Relaxed point defects in Ni4AsGe3 (Pm)

Each is one defect in a periodic cell, named by the atoms that it adds and removes. Nearby atoms may have rearranged, and its site needn't be the most stable one. Unless it was free, the lattice is the bulk crystal's, which may come from another functional.

One interstitial C atom (As6CGe18Ni24), relaxed in PBEsol with the lattice free:
49
Lattice="5.2457 -3.601 5.8678 -10.462 0.0115 0.0169 -5.2341 -6.9959 -5.7527" pbc="T T T"
Ni -10.433 -7.031 -4.593
Ni -5.207 -6.982 -4.579
Ni -13.096 -7.041 -3.96
Ni -7.805 -7.017 -3.96
Ge -6.25 -5.228 -3.397
Ge -11.543 -5.33 -3.332
As -4.189 -3.472 -2.406
As -9.44 -7.048 -2.333
As -4.237 -7.018 -2.29
As -9.443 -3.561 -2.331
Ni -7.867 -8.817 -1.698
Ni -2.658 -8.819 -1.687
Ni -7.891 -5.306 -1.701
Ni -2.669 -5.297 -1.674
Ni -10.51 -1.702 -1.281
Ni -5.314 -5.059 -1.154
Ni -10.48 -8.789 -1.071
Ni -5.255 -8.815 -1.069
Ni -5.261 -1.753 -1.13
Ni -10.484 -5.324 -1.042
Ge -1.536 -3.493 -0.492
Ge -6.946 -3.404 -0.513
Ge -1.597 -7.093 -0.437
Ge -6.745 -7.025 -0.415
Ge -3.603 -1.773 0.534
Ge -8.968 -1.742 0.495
Ge -8.844 -8.867 0.599
Ge -3.605 -8.886 0.607
Ge -8.805 -5.325 0.585
Ge -3.357 -5.312 0.607
C -5.262 -5.459 0.708
Ni -5.224 -3.487 1.137
Ni 0.057 -7.065 1.205
Ni 0.042 -3.629 1.222
Ni -5.194 -7.282 1.377
Ni -7.826 -7.129 1.838
Ni -7.884 -3.45 1.758
Ni -2.544 -3.49 1.835
Ni -2.552 -7.143 1.889
Ge -6.372 -5.27 2.373
Ge -6.283 -1.772 2.383
Ge -0.986 -1.782 2.382
Ge -1.019 -5.338 2.456
As -4.23 -3.52 3.409
As 1.031 -3.584 3.474
Ni -2.699 -5.277 4.05
Ni 2.606 -5.346 4.148
Ge -1.6 -3.575 5.357
Ge 3.662 -3.568 5.354
